Relaxed structures from a DFT study of Sc on Hf's site next to interstitial H in HfZrO4 (Pc); polar orthorhombic phase, Hf and Zr in alternate (001) planes

They can include metastable forms, forms that only their symmetry keeps from distorting, and reference structures, such as a clean host or a free molecule. Many lattices were held, and may come from another functional. Learned potentials proposed many of the starting structures, and made any amorphous part.

A supercell with the defect (1 H, 15 Hf, 64 O, 1 Sc and 16 Zr atoms), relaxed in r2SCAN:
97
Lattice="10.5309 0 -0.0159 -0.0154 5.0511 10.1562 5.2654 -10.1022 -0.008" pbc="T T T"
Hf 10.71 -8.927 -0.005
Hf 13.333 -6.213 -0.011
Hf 5.438 -3.882 -0.003
O 11.938 -5.223 1.242
O 9.311 -4.848 1.241
O 1.409 -0.182 1.245
O 9.303 0.223 1.218
O 6.679 -5.246 1.252
O 4.048 -4.858 1.258
O 6.682 -0.19 1.267
O 4.045 0.195 1.26
O 5.938 -7.946 1.81
O 11.205 -7.941 1.826
O 8.572 -7.209 1.813
O 13.835 -7.2 1.816
O 5.951 -2.892 1.821
O 11.21 -2.872 1.795
O 3.309 -2.157 1.823
O 8.59 -2.143 1.839
Zr 10.375 -1.131 2.415
Zr 5.102 -6.226 2.527
Zr 10.371 -6.211 2.53
Zr 7.747 -3.88 2.524
Zr 5.099 -1.183 2.527
Zr 2.47 1.196 2.54
Zr 7.727 1.195 2.544
Zr 12.984 -3.861 2.554
O 11.81 -5.311 3.79
O 6.497 -5.239 3.806
O 3.879 -4.851 3.814
O 9.121 -4.876 3.787
O 1.188 -0.219 3.812
O 6.469 -0.191 3.823
O 3.843 0.186 3.815
O 9.112 0.151 3.789
O 15.068 -7.245 4.339
O 9.809 -7.239 4.361
O 7.233 -2.865 4.375
O 12.439 -2.865 4.366
O 4.568 -2.189 4.369
O 9.884 -2.166 4.434
O 1.907 2.177 4.372
O 7.189 2.153 4.402
H 10.654 -1.692 4.787
Hf 8.078 -6.215 5.064
Hf 13.339 -6.222 5.052
Sc 10.749 -4.036 5.115
Hf 5.445 -3.889 5.071
Hf 2.828 -1.196 5.074
Hf 8.007 -1.136 5.092
Hf 5.42 1.182 5.08
Hf 10.695 1.182 5.061
O 6.671 -5.252 6.325
O 11.951 -5.289 6.349
O 9.289 -4.894 6.342
O 14.579 -4.865 6.309
O 6.667 -0.187 6.343
O 11.934 -0.218 6.305
O 4.046 0.18 6.339
O 9.309 0.178 6.313
O 5.945 -2.892 6.889
O 11.206 -2.899 6.931
O 3.32 -2.168 6.898
O 8.557 -2.147 6.904
O 0.666 2.147 6.897
O 5.931 2.148 6.911
O 3.307 2.865 6.892
O 8.584 2.883 6.897
Zr 10.355 -6.236 7.61
Zr 15.629 -6.23 7.596
Zr 7.744 -3.877 7.593
Zr 12.973 -3.865 7.594
Zr 5.095 -1.187 7.621
Zr 10.36 -1.205 7.621
Zr 2.458 1.168 7.604
Zr 7.73 1.193 7.616
O 6.488 -5.236 8.879
O 11.746 -5.244 8.896
O 9.117 -4.856 8.893
O 14.379 -4.858 8.862
O 6.481 -0.187 8.893
O 11.749 -0.194 8.879
O 3.845 0.196 8.894
O 9.116 0.199 8.883
O 7.166 -2.857 9.436
O 1.895 2.192 9.434
O 12.437 -2.867 9.458
O 4.529 -2.173 9.451
O 9.799 -2.179 9.461
O 7.169 2.188 9.454
O 4.532 2.867 9.46
O 9.799 2.882 9.459
Hf 5.432 -3.86 10.12
Hf 8.058 -1.166 10.142
Hf 10.696 1.175 10.133
Hf 2.799 3.874 10.149
Hf 8.048 3.892 10.137

A supercell with the defect (1 H, 15 Hf, 64 O, 1 Sc and 16 Zr atoms), relaxed in HSE06:
97
Lattice="10.5309 0 -0.0159 -0.0154 5.0511 10.1562 5.2654 -10.1022 -0.008" pbc="T T T"
Hf 10.708 -8.922 0.007
Hf 8.072 -6.223 -0.006
Hf 13.331 -6.217 -0.001
Hf 5.437 -3.878 0.007
Hf 10.71 -3.871 -0.015
Hf 2.814 -1.185 0.003
Hf 8.062 -1.163 -0.009
O 11.95 -5.209 1.249
O 9.323 -4.859 1.247
O 9.317 0.212 1.22
O 6.692 -5.235 1.259
O 4.062 -4.871 1.263
O 1.42 -0.172 1.254
O 6.695 -0.178 1.276
O 4.057 0.183 1.268
O 5.951 -7.929 1.796
O 11.217 -7.924 1.814
O 8.585 -7.225 1.799
O 13.847 -7.215 1.805
O 5.964 -2.876 1.808
O 11.223 -2.854 1.782
O 3.325 -2.174 1.811
O 8.605 -2.158 1.828
Zr 10.375 -1.128 2.42
Zr 5.099 -6.228 2.536
Zr 10.368 -6.211 2.54
Zr 7.744 -3.879 2.533
Zr 5.097 -1.185 2.538
Zr 12.982 -3.857 2.564
Zr 2.467 1.2 2.55
Zr 7.723 1.199 2.553
O 11.798 -5.298 3.795
O 6.483 -5.226 3.809
O 3.865 -4.862 3.816
O 9.106 -4.889 3.789
O 1.169 -0.203 3.815
O 6.454 -0.179 3.829
O 9.093 0.14 3.787
O 3.826 0.174 3.817
O 7.163 -7.913 4.349
O 15.059 -7.255 4.325
O 9.801 -7.25 4.346
O 12.437 -2.851 4.349
O 7.228 -2.854 4.359
O 4.564 -2.198 4.356
O 9.886 -2.167 4.423
O 7.18 2.164 4.386
H 10.648 -1.689 4.778
Hf 8.078 -6.22 5.075
Hf 13.337 -6.224 5.06
Sc 10.752 -4.029 5.131
Hf 5.445 -3.885 5.08
Hf 2.83 -1.202 5.085
Hf 8.006 -1.138 5.102
Hf 5.42 1.188 5.091
Hf 10.694 1.188 5.072
O 6.683 -5.239 6.332
O 14.592 -4.877 6.315
O 11.949 -0.204 6.311
O 4.061 0.167 6.346
O 9.322 0.165 6.317
O 11.963 -5.274 6.359
O 9.3 -4.909 6.351
O 6.681 -0.174 6.352
O 5.958 -2.875 6.876
O 11.222 -2.881 6.921
O 3.334 -2.185 6.887
O 8.57 -2.165 6.89
O 0.678 2.163 6.886
O 5.943 2.165 6.9
O 3.32 2.846 6.879
O 8.594 2.866 6.883
Zr 10.351 -6.239 7.621
Zr 15.623 -6.233 7.605
Zr 7.741 -3.877 7.602
Zr 12.971 -3.86 7.608
Zr 5.093 -1.189 7.63
Zr 10.355 -1.21 7.627
Zr 2.454 1.167 7.613
Zr 7.727 1.197 7.627
O 6.471 -5.225 8.881
O 11.73 -5.233 8.902
O 9.1 -4.871 8.897
O 14.363 -4.872 8.863
O 6.465 -0.175 8.897
O 11.733 -0.184 8.881
O 3.829 0.181 8.896
O 9.1 0.186 8.885
O 12.429 -2.858 9.447
O 7.157 -2.846 9.421
O 4.52 -2.185 9.435
O 9.789 -2.193 9.443
O 1.887 2.201 9.42
O 7.16 2.199 9.438
O 4.522 2.854 9.445
O 9.788 2.87 9.442
Hf 5.433 -3.853 10.128

A supercell with the defect (1 H, 15 Hf, 64 O, 1 Sc and 16 Zr atoms), relaxed in PBEsol:
97
Lattice="10.5309 0 -0.0159 -0.0154 5.0511 10.1562 5.2654 -10.1022 -0.008" pbc="T T T"
Hf 10.709 -8.926 -0.004
Hf 13.333 -6.213 -0.011
Hf 5.438 -3.882 -0.003
O 9.31 -4.849 1.249
O 9.301 0.223 1.224
O 6.679 -5.247 1.26
O 11.938 -5.221 1.25
O 4.047 -4.858 1.266
O 1.409 -0.18 1.254
O 6.682 -0.189 1.275
O 4.045 0.194 1.269
O 5.943 -7.942 1.807
O 11.21 -7.936 1.822
O 8.578 -7.215 1.807
O 13.839 -7.205 1.812
O 5.955 -2.888 1.818
O 11.215 -2.866 1.79
O 3.315 -2.162 1.82
O 8.594 -2.148 1.837
Zr 10.369 -1.13 2.415
Zr 5.099 -6.225 2.526
Zr 10.368 -6.21 2.529
Zr 7.743 -3.883 2.524
Zr 5.097 -1.182 2.528
Zr 2.468 1.195 2.54
Zr 7.724 1.194 2.542
Zr 12.979 -3.861 2.554
O 11.805 -5.308 3.795
O 6.494 -5.24 3.81
O 3.875 -4.851 3.818
O 9.118 -4.877 3.791
O 1.184 -0.224 3.82
O 6.466 -0.192 3.826
O 3.84 0.185 3.819
O 9.109 0.151 3.792
O 15.067 -7.243 4.333
O 9.807 -7.238 4.354
O 7.233 -2.868 4.369
O 12.436 -2.868 4.362
O 4.568 -2.188 4.363
O 9.887 -2.165 4.428
O 1.907 2.174 4.366
O 7.188 2.152 4.394
H 10.68 -1.683 4.768
Hf 8.079 -6.216 5.063
Hf 13.338 -6.221 5.051
Sc 10.749 -4.037 5.116
Hf 5.446 -3.89 5.07
Hf 2.829 -1.199 5.075
Hf 8.01 -1.138 5.092
Hf 5.421 1.181 5.079
Hf 10.694 1.182 5.061
O 6.67 -5.251 6.334
O 9.289 -4.894 6.349
O 14.578 -4.865 6.317
O 11.935 -0.216 6.315
O 4.048 0.178 6.348
O 9.309 0.177 6.321
O 11.949 -5.286 6.356
O 6.669 -0.186 6.351
O 5.949 -2.887 6.885
O 11.211 -2.893 6.925
O 3.325 -2.173 6.896
O 8.561 -2.152 6.901
O 0.671 2.152 6.895
O 5.935 2.153 6.907
O 3.312 2.86 6.888
O 8.587 2.879 6.893
Zr 10.352 -6.235 7.609
Zr 15.625 -6.229 7.595
Zr 7.741 -3.878 7.593
Zr 12.967 -3.865 7.594
Zr 5.094 -1.186 7.62
Zr 10.358 -1.203 7.618
Zr 2.456 1.167 7.604
Zr 7.728 1.192 7.614
O 6.484 -5.237 8.883
O 11.742 -5.244 8.9
O 9.113 -4.857 8.897
O 14.375 -4.858 8.865
O 6.479 -0.187 8.896
O 11.747 -0.195 8.883
O 3.843 0.196 8.898
O 9.113 0.2 8.887
O 7.165 -2.859 9.429
O 4.528 -2.171 9.445
O 1.896 2.19 9.428
O 7.168 2.187 9.447
O 12.436 -2.869 9.452
O 9.798 -2.178 9.452
O 4.531 2.868 9.453
O 9.798 2.884 9.453
Hf 5.433 -3.86 10.12
Hf 8.059 -1.167 10.14
Hf 10.696 1.176 10.132
Hf 2.799 3.873 10.149
Hf 8.048 3.892 10.137

A supercell with the defect (1 H, 15 Hf, 64 O, 1 Sc and 16 Zr atoms), relaxed in RPBE:
97
Lattice="10.5309 0 -0.0159 -0.0154 5.0511 10.1562 5.2654 -10.1022 -0.008" pbc="T T T"
Hf 10.711 -8.928 -0.016
Hf 13.332 -6.211 -0.021
O 6.664 -5.26 1.248
O 11.923 -5.235 1.239
O 9.296 -4.834 1.237
O 1.397 -0.192 1.239
O 9.287 0.236 1.216
O 4.031 -4.842 1.256
O 6.668 -0.203 1.262
O 4.031 0.209 1.256
O 5.927 -7.958 1.83
O 11.195 -7.953 1.846
O 8.562 -7.197 1.832
O 13.823 -7.189 1.836
O 5.941 -2.904 1.841
O 11.199 -2.883 1.815
O 3.297 -2.145 1.842
O 8.578 -2.133 1.859
Zr 10.37 -1.131 2.406
Zr 5.098 -6.222 2.515
Zr 10.367 -6.207 2.517
Zr 7.745 -3.885 2.514
Zr 12.98 -3.864 2.544
Zr 5.095 -1.18 2.514
Zr 2.468 1.193 2.529
Zr 7.725 1.19 2.533
O 6.508 -5.256 3.796
O 11.817 -5.324 3.779
O 9.135 -4.859 3.78
O 3.888 -4.837 3.805
O 1.201 -0.239 3.803
O 6.48 -0.207 3.81
O 3.854 0.2 3.805
O 9.126 0.161 3.781
O 9.829 -7.218 4.375
O 15.088 -7.224 4.353
O 7.25 -2.889 4.393
O 12.451 -2.893 4.385
O 4.585 -2.169 4.382
O 9.896 -2.16 4.443
O 7.211 2.128 4.417
O 1.927 2.152 4.389
H 10.671 -1.674 4.788
Hf 13.339 -6.222 5.042
Hf 8.079 -6.214 5.053
Sc 10.747 -4.041 5.1
Hf 5.446 -3.891 5.06
Hf 2.827 -1.199 5.062
Hf 8.007 -1.138 5.082
Hf 5.419 1.178 5.068
Hf 10.694 1.179 5.051
O 6.655 -5.266 6.321
O 11.934 -5.302 6.341
O 9.276 -4.878 6.335
O 14.562 -4.852 6.306
O 6.65 -0.203 6.338
O 11.915 -0.235 6.301
O 4.029 0.192 6.335
O 9.292 0.19 6.311
O 5.932 -2.905 6.91
O 11.191 -2.914 6.95
O 3.307 -2.157 6.917
O 8.545 -2.137 6.924
O 5.919 2.136 6.93
O 11.185 2.135 6.901
O 3.295 2.878 6.912
O 8.572 2.895 6.918
Zr 10.351 -6.232 7.596
Zr 15.625 -6.226 7.585
Zr 7.74 -3.882 7.581
Zr 12.968 -3.871 7.58
Zr 5.09 -1.184 7.611
Zr 10.357 -1.204 7.611
Zr 2.453 1.163 7.591
Zr 7.726 1.187 7.602
O 6.499 -5.253 8.868
O 11.757 -5.26 8.883
O 9.128 -4.841 8.882
O 14.391 -4.841 8.852
O 6.492 -0.203 8.882
O 11.76 -0.21 8.868
O 3.855 0.211 8.883
O 9.127 0.215 8.873
O 1.916 2.17 9.448
O 7.187 -2.88 9.451
O 12.458 -2.889 9.471
O 9.82 -2.156 9.478
O 4.549 -2.15 9.467
O 7.189 2.165 9.469
O 4.553 2.889 9.475
O 9.82 2.906 9.476
Hf 5.433 -3.862 10.11
Hf 8.057 -1.165 10.131
Hf 5.423 1.168 10.143
Hf 10.696 1.175 10.122
Hf 2.8 3.875 10.138
Hf 8.049 3.893 10.127
